Relaxed structures: P21/c NdS2(100) on Pnma Sb2Se3(100)

3 cells of NdS2(100) on 2 of Sb2Se3(100), with [001] along [010]; the film is strained by −0.7% and −3.9% in the plane and +1.8% along its normal. The learned potential PET-MAD placed the film on the substrate, for up to three pairs of terminations. DFT then relaxed up to 6 Å on each side of the interface, with the rest of the substrate held and the rest of the film rigid, and the same atoms of each slab alone.

The interface (36 Nd, 72 S, 32 Sb and 48 Se atoms), relaxed in r2SCAN+rVV10:
188
Lattice="7.983 0 0 0 11.6356 0 0 0 61.44" pbc="T T F"
Se 0.994 2.22 6.506
Se 4.985 2.22 6.506
Se 2.988 5.281 7.323
Se 6.979 5.281 7.323
Sb 2.986 0.526 7.378
Sb 6.977 0.526 7.378
Se 0.997 10.084 8.502
Se 4.989 10.084 8.502
Sb 0.992 4.043 8.568
Sb 4.984 4.043 8.568
Sb 2.988 7.879 9.485
Sb 6.979 7.879 9.485
Se 2.992 1.492 9.756
Se 6.983 1.492 9.756
Se 0.994 6.416 10.587
Se 4.985 6.416 10.587
Sb 0.993 11.212 10.831
Sb 4.984 11.212 10.831
Se 2.994 9.385 11.656
Se 6.985 9.385 11.656
Se 0.998 3.567 12.61
Se 4.989 3.567 12.61
Sb 2.994 5.378 13.389
Sb 6.985 5.378 13.389
Se 2.994 0.633 13.602
Se 6.985 0.633 13.602
Se 0.998 7.304 14.491
Se 4.989 7.304 14.491
Sb 0.998 1.996 14.771
Sb 4.989 1.996 14.771
Sb 2.994 9.64 15.491
Sb 6.985 9.64 15.491
Se 2.994 4.331 15.771
Se 6.985 4.331 15.771
Se 0.998 11.002 16.661
Se 4.989 11.002 16.661
Sb 0.998 6.258 16.873
Sb 4.989 6.258 16.873
Se 2.994 8.068 17.652
Se 6.985 8.068 17.652
Se 0.998 2.251 18.607
Se 4.989 2.251 18.607
Sb 2.994 0.44 19.386
Sb 6.985 0.44 19.386
Se 2.994 5.184 19.598
Se 6.985 5.184 19.598
Se 0.998 10.149 20.487
Se 4.989 10.149 20.487
Sb 0.998 3.822 20.768
Sb 4.989 3.822 20.768
Sb 2.994 7.814 21.487
Sb 6.985 7.814 21.487
Se 2.994 1.487 21.768
Se 6.985 1.487 21.768
Se 0.998 6.451 22.657
Se 4.989 6.451 22.657
Sb 0.998 11.196 22.869
Sb 4.989 11.196 22.869
Se 2.994 9.385 23.649
Se 6.985 9.385 23.649
Se 1.034 3.583 24.556
Se 5.028 3.583 24.554
Sb 3.044 5.483 25.425
Sb 7.029 5.481 25.425
Se 3.03 0.658 25.592
Se 7.02 0.661 25.587
Se 1.036 7.267 26.495
Se 5.028 7.263 26.5
Sb 1.035 2.238 26.777
Sb 5.023 2.233 26.773
Sb 3.028 10.176 27.305
Sb 7.021 10.188 27.296
Se 3.03 4.182 27.709
Se 7.026 4.185 27.711
Se 1.032 11.142 28.763
Se 5.025 11.145 28.757
Sb 1.038 6.355 28.968
Sb 5.03 6.356 28.982
Se 3.036 8.014 29.701
Se 7.025 8.004 29.717
S 1.048 1.829 32.001
S 5.028 1.909 32.001
S 1.036 5.652 32.02
S 5.043 5.723 32.026
S 1.05 9.632 32.12
S 5.028 9.708 32.118
Nd 7.061 7.567 32.83
Nd 3.07 7.837 32.846
Nd 3.072 0.067 32.929
Nd 7.064 3.63 32.921
Nd 3.073 3.909 32.921
Nd 7.069 11.425 32.938
S 6.889 1.516 35.14
S 2.897 2.208 35.135
S 1.141 3.451 35.149
S 5.141 4.146 35.144
S 6.893 5.386 35.113
S 2.896 6.093 35.102
S 1.142 7.316 35.129
S 5.133 8.01 35.145
S 6.883 9.24 35.127
S 2.892 9.974 35.144
S 5.136 0.27 35.158
S 1.146 11.221 35.173
Nd 0.979 1.734 37.394
Nd 4.975 1.982 37.391
Nd 0.979 5.612 37.394
Nd 4.975 5.86 37.391
Nd 0.979 9.491 37.394
Nd 4.975 9.739 37.391
S 3.003 3.832 38.178
S 6.993 3.769 38.179
S 6.993 7.648 38.179
S 3.003 7.711 38.178
S 6.993 11.527 38.179
S 3.003 11.589 38.178
S 1.026 1.824 40.334
S 5.016 1.886 40.331
S 1.026 5.703 40.334
S 5.016 5.765 40.331
S 1.026 9.582 40.334
S 5.016 9.643 40.331
Nd 3.05 0.045 41.119
Nd 7.034 3.675 41.119
Nd 3.05 3.924 41.119
Nd 7.034 7.553 41.119
Nd 3.05 7.802 41.119
Nd 7.034 11.432 41.119
S 5.143 0.263 43.388
S 6.866 1.513 43.368
S 2.874 2.22 43.37
S 1.149 3.434 43.389
S 5.143 4.141 43.388
S 6.866 5.392 43.368
S 2.874 6.099 43.37
S 1.149 7.313 43.389
S 5.143 8.02 43.388
S 6.866 9.27 43.368
S 2.874 9.978 43.37
S 1.149 11.191 43.389
Nd 0.976 1.734 45.642
Nd 4.972 1.982 45.638
Nd 0.976 5.612 45.642
Nd 4.972 5.86 45.638
Nd 0.976 9.491 45.642
Nd 4.972 9.739 45.638
S 3 3.832 46.425
S 6.991 3.769 46.427
S 6.991 7.648 46.427
S 3 7.711 46.425
S 6.991 11.527 46.427
S 3 11.589 46.425
S 1.023 1.824 48.581
S 5.013 1.886 48.578
S 1.023 5.703 48.581
S 5.013 5.765 48.578
S 1.023 9.582 48.581
S 5.013 9.643 48.578
Nd 3.047 0.045 49.366
Nd 7.031 3.675 49.366
Nd 3.047 3.924 49.366
Nd 7.031 7.553 49.366
Nd 3.047 7.802 49.366
Nd 7.031 11.432 49.366
S 5.135 0.282 51.688
S 6.862 1.501 51.665
S 2.87 2.214 51.665
S 1.145 3.437 51.687
S 5.135 4.16 51.688
S 6.862 5.38 51.665
S 2.87 6.092 51.665
S 1.145 7.316 51.687
S 5.135 8.039 51.688
S 6.862 9.258 51.665
S 2.87 9.971 51.665
S 1.145 11.194 51.687
Nd 0.965 1.729 53.97
Nd 4.955 1.994 53.969
Nd 0.965 5.608 53.97
Nd 4.955 5.873 53.969
Nd 0.965 9.486 53.97
Nd 4.955 9.751 53.969
S 6.983 3.756 54.849
S 6.983 7.635 54.849
S 6.983 11.514 54.849
S 2.993 3.846 54.854
S 2.993 7.725 54.854
S 2.993 11.603 54.854

The strained slab of P21/c NdS2(100) alone (36 Nd and 72 S atoms), relaxed in r2SCAN+rVV10:
108
Lattice="7.983 0 0 0 11.6356 0 0 0 36" pbc="T T F"
S 1.053 1.788 6.647
S 5.044 1.874 6.647
S 1.053 5.667 6.647
S 5.044 5.752 6.647
S 1.053 9.545 6.647
S 5.044 9.631 6.647
Nd 3.088 0.037 7.522
Nd 7.08 3.625 7.521
Nd 3.088 3.915 7.522
Nd 7.079 7.503 7.521
Nd 3.088 7.794 7.522
Nd 7.08 11.382 7.521
S 6.898 1.475 9.744
S 2.905 2.187 9.745
S 6.898 5.354 9.744
S 2.905 6.066 9.745
S 6.898 9.232 9.744
S 2.905 9.944 9.745
S 5.145 0.235 9.769
S 1.152 3.425 9.771
S 5.145 4.114 9.769
S 1.152 7.304 9.771
S 5.145 7.992 9.77
S 1.152 11.183 9.771
Nd 0.99 1.707 12.014
Nd 4.986 1.954 12.01
Nd 0.99 5.585 12.014
Nd 4.986 5.833 12.01
Nd 0.99 9.464 12.014
Nd 4.986 9.712 12.01
S 7.005 3.742 12.799
S 3.014 3.805 12.797
S 7.005 7.621 12.799
S 3.014 7.684 12.797
S 7.005 11.499 12.799
S 3.014 11.562 12.797
S 1.037 1.797 14.953
S 5.027 1.859 14.95
S 1.037 5.676 14.953
S 5.027 5.738 14.95
S 1.037 9.555 14.953
S 5.027 9.616 14.95
Nd 3.061 0.018 15.738
Nd 7.045 3.647 15.738
Nd 3.061 3.896 15.738
Nd 7.045 7.526 15.738
Nd 3.061 7.775 15.738
Nd 7.045 11.405 15.738
S 5.154 0.235 18.008
S 6.878 1.486 17.987
S 2.885 2.193 17.989
S 1.16 3.407 18.009
S 5.154 4.114 18.008
S 6.878 5.365 17.987
S 2.885 6.072 17.989
S 1.16 7.286 18.009
S 5.154 7.992 18.008
S 6.878 9.243 17.987
S 2.885 9.95 17.989
S 1.16 11.164 18.009
Nd 0.987 1.707 20.261
Nd 4.983 1.954 20.258
Nd 0.987 5.585 20.261
Nd 4.983 5.833 20.258
Nd 0.987 9.464 20.261
Nd 4.983 9.712 20.258
S 7.002 3.742 21.046
S 3.012 3.805 21.045
S 7.002 7.621 21.046
S 3.012 7.684 21.045
S 7.002 11.499 21.046
S 3.012 11.562 21.045
S 1.034 1.797 23.201
S 5.025 1.859 23.198
S 1.034 5.676 23.201
S 5.025 5.738 23.198
S 1.034 9.555 23.201
S 5.025 9.616 23.198
Nd 3.059 0.018 23.986
Nd 7.043 3.647 23.986
Nd 3.059 3.896 23.986
Nd 7.043 7.526 23.986
Nd 3.059 7.775 23.986
Nd 7.043 11.405 23.986
S 5.146 0.255 26.308
S 6.873 1.474 26.284
S 2.881 2.187 26.285
S 1.156 3.41 26.307
S 5.146 4.133 26.308
S 6.873 5.353 26.284
S 2.881 6.065 26.285
S 1.156 7.288 26.307
S 5.146 8.012 26.308
S 6.873 9.231 26.284
S 2.881 9.944 26.285
S 1.156 11.167 26.307
Nd 0.977 1.702 28.59
Nd 4.967 1.967 28.589
Nd 0.977 5.581 28.59
Nd 4.967 5.846 28.589
Nd 0.977 9.459 28.59
Nd 4.967 9.724 28.589
S 6.995 3.729 29.468
S 3.004 3.819 29.474
S 6.995 7.608 29.468
S 3.004 7.697 29.474
S 6.995 11.486 29.468
S 3.004 11.576 29.474
